Relaxed structures: R-3m NaScO2(0001) on P-3m1 MgCl2(0001)

4 cells of NaScO2(0001) on 3 of MgCl2(0001), with [11-20] along [1-100]; the film is strained by −0.8% and −0.8% in the plane and +0.4% along its normal. The learned potential PET-MAD placed the film on the substrate, for up to three pairs of terminations. DFT then relaxed up to 6 Å on each side of the interface, with the rest of the substrate held and the rest of the film rigid, and the same atoms of each slab alone.

The interface (24 Cl, 12 Mg, 16 Na, 32 O and 16 Sc atoms), relaxed in r2SCAN+rVV10:
100
Lattice="0 6.261 0 -5.4222 -3.1305 0 0 0 57.6" pbc="T T F"
Cl -1.811 1.04 7.048
Cl -3.618 4.17 7.048
Cl -0.004 4.17 7.048
Mg -3.621 -0.005 8.426
Mg -1.814 3.126 8.426
Mg -0.006 6.256 8.426
Cl -3.62 2.082 9.791
Cl -0.005 2.082 9.791
Cl -1.812 5.213 9.791
Cl -3.615 -2.087 12.884
Cl -1.807 1.044 12.884
Cl 0 4.174 12.884
Mg -3.615 0 14.25
Mg 0 0 14.25
Mg -1.807 3.131 14.25
Cl -1.807 -1.043 15.616
Cl -3.615 2.087 15.616
Cl 0 2.087 15.616
Cl -3.615 -2.087 18.729
Cl -1.807 1.044 18.729
Cl 0 4.174 18.729
Mg -3.615 0 20.095
Mg 0 0 20.095
Mg -1.807 3.131 20.095
Cl -1.807 -1.043 21.461
Cl -3.615 2.087 21.461
Cl 0 2.087 21.461
Cl -3.612 -2.054 24.484
Cl -5.413 1.096 24.488
Cl -1.801 1.059 24.481
Mg -1.791 3.139 25.819
Mg -5.398 -3.072 25.882
Mg -3.635 0.037 25.855
Cl -1.807 -1.009 27.197
Cl -3.589 2.126 27.239
Cl -0.004 2.132 27.241
Na -2.185 0.622 29.612
Na -2.193 3.746 29.618
O -1.266 2.185 30.858
O -1.266 5.316 30.863
O -3.9 0.62 30.951
O -3.902 3.751 30.953
Sc -0.292 0.62 31.943
Sc -0.291 3.751 31.941
Sc -3.046 -0.945 32.071
Sc -3.047 2.185 32.072
O -4.863 -0.945 33.102
O -2.106 0.621 33.132
O -4.862 2.185 33.103
O -2.105 3.75 33.131
Na -3.947 0.619 34.708
Na -1.212 2.186 34.689
Na -3.945 3.75 34.708
Na -1.212 5.317 34.689
O -3.032 -0.945 36.277
O -0.321 0.621 36.277
O -3.032 2.186 36.277
O -0.321 3.751 36.277
Sc -4.839 -0.945 37.395
Sc -2.128 0.621 37.395
Sc -4.839 2.186 37.395
Sc -2.128 3.751 37.395
O -3.936 0.62 38.513
O -1.225 2.186 38.513
O -3.936 3.751 38.513
O -1.225 5.316 38.513
Na -3.032 -0.945 40.083
Na -0.321 0.621 40.083
Na -3.032 2.186 40.083
Na -0.321 3.751 40.083
O -4.839 -0.945 41.653
O -2.128 0.621 41.653
O -4.839 2.186 41.653
O -2.128 3.751 41.653
Sc -3.935 0.62 42.771
Sc -1.224 2.186 42.771
Sc -3.935 3.751 42.771
Sc -1.224 5.316 42.771
O -3.032 -0.945 43.889
O -0.321 0.62 43.889
O -3.032 2.185 43.889
O -0.321 3.751 43.889
Na -4.831 -0.944 45.46
Na -2.137 0.621 45.475
Na -4.831 2.187 45.46
Na -2.137 3.751 45.475
O -3.913 0.622 47.029
O -1.246 2.186 47.004
O -3.913 3.752 47.029
O -1.246 5.317 47.004
Sc -0.306 0.623 48.075
Sc -0.306 3.753 48.075
Sc -3.057 -0.943 48.197
Sc -3.057 2.188 48.197
O -4.875 -0.943 49.172
O -4.875 2.187 49.172
O -2.084 0.623 49.266
O -2.084 3.754 49.266
Na -1.163 2.188 50.576
Na -1.163 5.318 50.576

The strained slab of R-3m NaScO2(0001) alone (16 Na, 32 O and 16 Sc atoms), relaxed in r2SCAN+rVV10:
64
Lattice="0 6.261 0 -5.4222 -3.1305 0 0 0 34.56" pbc="T T F"
Na -2.188 0.625 6.795
Na -2.188 3.755 6.795
O -1.266 2.19 8.052
O -1.266 5.32 8.052
O -3.893 0.625 8.155
O -3.893 3.755 8.155
Sc -0.287 0.625 9.137
Sc -0.287 3.755 9.137
Sc -3.041 -0.941 9.268
Sc -3.041 2.19 9.268
O -4.86 -0.941 10.299
O -2.098 0.625 10.331
O -4.86 2.19 10.299
O -2.098 3.755 10.331
Na -3.942 0.625 11.904
Na -1.208 2.19 11.885
Na -3.942 3.755 11.904
Na -1.208 5.32 11.885
O -3.027 -0.941 13.475
O -0.316 0.625 13.475
O -3.027 2.19 13.475
O -0.316 3.755 13.475
Sc -4.835 -0.941 14.593
Sc -2.123 0.625 14.593
Sc -4.835 2.19 14.593
Sc -2.123 3.755 14.593
O -3.931 0.624 15.711
O -1.22 2.19 15.711
O -3.931 3.755 15.711
O -1.22 5.32 15.711
Na -3.027 -0.94 17.281
Na -0.316 0.625 17.281
Na -3.027 2.19 17.281
Na -0.316 3.755 17.281
O -4.835 -0.941 18.851
O -2.123 0.625 18.851
O -4.835 2.19 18.851
O -2.123 3.755 18.851
Sc -3.931 0.625 19.968
Sc -1.22 2.19 19.968
Sc -3.931 3.755 19.968
Sc -1.22 5.32 19.968
O -3.028 -0.941 21.086
O -0.317 0.624 21.086
O -3.028 2.19 21.086
O -0.317 3.755 21.086
Na -4.826 -0.94 22.658
Na -2.133 0.625 22.673
Na -4.826 2.191 22.658
Na -2.133 3.755 22.673
O -3.909 0.626 24.227
O -1.242 2.19 24.202
O -3.909 3.756 24.227
O -1.242 5.321 24.202
Sc -0.302 0.627 25.273
Sc -0.302 3.757 25.273
Sc -3.053 -0.939 25.395
Sc -3.053 2.192 25.395
O -4.87 -0.939 26.37
O -4.87 2.191 26.37
O -2.079 0.627 26.464
O -2.079 3.758 26.464
Na -1.158 2.192 27.774
Na -1.158 5.322 27.774
